Relaxed structures: Ru(0001) on N-ended TaN(11−21) (ε-TaN structure)

The metal film is strained to fit the substrate, and the learned potential PET-MAD placed it. DFT then relaxed the substrate's upper half and the film's two nearest planes, with the rest of the film rigid.

The substrate's slab alone (30 N and 30 Ta atoms), relaxed in r2SCAN+rVV10:
60
Lattice="-5.1009 5.886 0 -6.792 -5.886 0 0 0 27.8045" pbc="T T F"
Ta -5.856 -4.749 5.503
N -6.962 -2.939 5.5
Ta -7.205 -0.765 5.502
Ta -1.259 -0.765 5.502
N -8.841 0.586 5.503
N -2.894 0.586 5.503
Ta -5.01 1.137 5.503
N -6.117 2.947 5.5
N -5.188 -0.877 5.946
N -4.342 5.009 5.946
Ta -7.876 2.227 6.273
Ta -1.929 2.227 6.273
Ta -5.8 -2.434 7.27
Ta -9.503 -0.493 7.268
Ta -3.557 -0.493 7.268
Ta -4.955 3.452 7.27
N -5.583 -4.575 7.514
N -7.414 -1.012 7.514
N -1.468 -1.012 7.514
N -4.737 1.311 7.514
N -9.646 -2.589 7.776
N -3.699 -2.589 7.776
Ta -6.525 0.669 8.24
Ta -0.578 0.669 8.24
Ta -8.074 -2.119 9.216
Ta -9.493 1.805 9.216
Ta -3.546 1.805 9.216
Ta -7.229 3.767 9.216
N -5.99 -2.645 9.424
N -9.269 -0.333 9.424
N -3.323 -0.333 9.424
N -5.144 3.241 9.424
N -7.408 1.687 9.768
N -1.462 1.687 9.768
Ta -5.103 -0.984 10.211
Ta -4.256 4.9 10.215
Ta -6.626 -3.784 11.131
Ta -8.053 0.144 11.139
Ta -2.101 0.139 11.136
Ta -5.778 2.105 11.137
N -7.883 -1.971 11.333
N -7.037 3.913 11.337
N -9.665 1.574 11.385
N -3.713 1.571 11.394
N -6.843 -5.811 11.77
N -5.999 0.075 11.768
Ta -3.714 -2.646 12.159
Ta -2.837 3.219 12.207
Ta -4.308 0.19 13.047
Ta -6.7 -1.647 13.109
Ta -10.256 0.195 13.055
Ta -5.834 4.229 13.135
N -2.278 -0.071 13.293
N -8.228 -0.023 13.295
Ta -7.74 -4.479 13.606
N -4.707 -1.674 13.559
Ta -6.86 1.422 13.62
N -3.844 4.235 13.578
N -7.899 -2.692 14.199
N -6.879 3.166 14.335

The substrate's slab alone (30 N and 30 Ta atoms), relaxed in r2SCAN+rVV10:
60
Lattice="-5.1009 5.886 0 -6.792 -5.886 0 0 0 27.8045" pbc="T T F"
Ta -5.856 -4.749 5.503
N -6.962 -2.939 5.5
Ta -7.205 -0.765 5.502
Ta -1.259 -0.765 5.502
N -8.841 0.586 5.503
N -2.894 0.586 5.503
Ta -5.01 1.137 5.503
N -6.117 2.947 5.5
N -5.188 -0.877 5.946
N -4.342 5.009 5.946
Ta -7.876 2.227 6.273
Ta -1.929 2.227 6.273
Ta -5.8 -2.434 7.27
Ta -9.503 -0.493 7.268
Ta -3.557 -0.493 7.268
Ta -4.955 3.452 7.27
N -5.583 -4.575 7.514
N -7.414 -1.012 7.514
N -1.468 -1.012 7.514
N -4.737 1.311 7.514
N -9.646 -2.589 7.776
N -3.699 -2.589 7.776
Ta -6.525 0.669 8.24
Ta -0.578 0.669 8.24
Ta -8.074 -2.119 9.216
Ta -9.493 1.805 9.216
Ta -3.546 1.805 9.216
Ta -7.229 3.767 9.216
N -5.99 -2.645 9.424
N -9.269 -0.333 9.424
N -3.323 -0.333 9.424
N -5.144 3.241 9.424
N -7.408 1.687 9.768
N -1.462 1.687 9.768
Ta -5.104 -0.985 10.219
Ta -4.258 4.901 10.219
Ta -6.626 -3.782 11.136
Ta -8.049 0.139 11.14
Ta -2.102 0.139 11.14
Ta -5.781 2.104 11.136
N -7.882 -1.973 11.34
N -7.036 3.914 11.34
N -9.664 1.567 11.388
N -3.718 1.567 11.388
N -6.844 -5.809 11.773
N -5.999 0.077 11.773
Ta -3.708 -2.653 12.162
Ta -2.862 3.233 12.162
Ta -6.688 -1.656 13.14
Ta -10.251 0.187 13.055
Ta -4.305 0.187 13.055
Ta -5.842 4.23 13.14
N -8.225 -0.054 13.3
N -2.279 -0.054 13.3
Ta -7.714 -4.471 13.618
N -4.691 -1.671 13.562
Ta -6.868 1.415 13.618
N -3.846 4.215 13.562
N -7.732 -2.727 14.329
N -6.886 3.159 14.329

The strained film alone (48 Ru atoms), relaxed in r2SCAN+rVV10:
48
Lattice="-5.1009 5.886 0 -6.792 -5.886 0 0 0 27.8045" pbc="T T F"
Ru -6.066 -4.158 16.583
Ru -7.767 -2.196 16.583
Ru -5.219 -1.705 16.583
Ru -2.67 -1.215 16.583
Ru -9.467 -0.234 16.583
Ru -6.919 0.257 16.583
Ru -4.371 0.747 16.583
Ru -1.823 1.238 16.583
Ru -8.619 2.219 16.583
Ru -6.071 2.709 16.583
Ru -3.523 3.2 16.583
Ru -5.223 5.162 16.583
Ru -7.483 -3.668 18.699
Ru -4.935 -3.178 18.699
Ru -9.184 -1.706 18.699
Ru -6.636 -1.216 18.699
Ru -4.087 -0.725 18.699
Ru -1.539 -0.235 18.699
Ru -10.884 0.256 18.699
Ru -8.336 0.746 18.699
Ru -5.788 1.237 18.699
Ru -3.24 1.728 18.699
Ru -7.488 3.199 18.699
Ru -4.94 3.69 18.699
Ru -6.065 -4.157 20.858
Ru -7.765 -2.195 20.858
Ru -5.217 -1.704 20.858
Ru -2.669 -1.214 20.858
Ru -9.465 -0.233 20.858
Ru -6.917 0.258 20.858
Ru -4.369 0.748 20.858
Ru -1.821 1.239 20.858
Ru -8.617 2.22 20.858
Ru -6.069 2.71 20.858
Ru -3.521 3.201 20.858
Ru -5.221 5.163 20.858
Ru -7.481 -3.666 22.986
Ru -4.933 -3.176 22.986
Ru -9.181 -1.704 22.986
Ru -6.633 -1.214 22.986
Ru -4.085 -0.723 22.986
Ru -1.537 -0.233 22.986
Ru -10.881 0.258 22.986
Ru -8.333 0.748 22.986
Ru -5.785 1.239 22.986
Ru -3.237 1.729 22.986
Ru -7.485 3.201 22.986
Ru -4.937 3.691 22.986
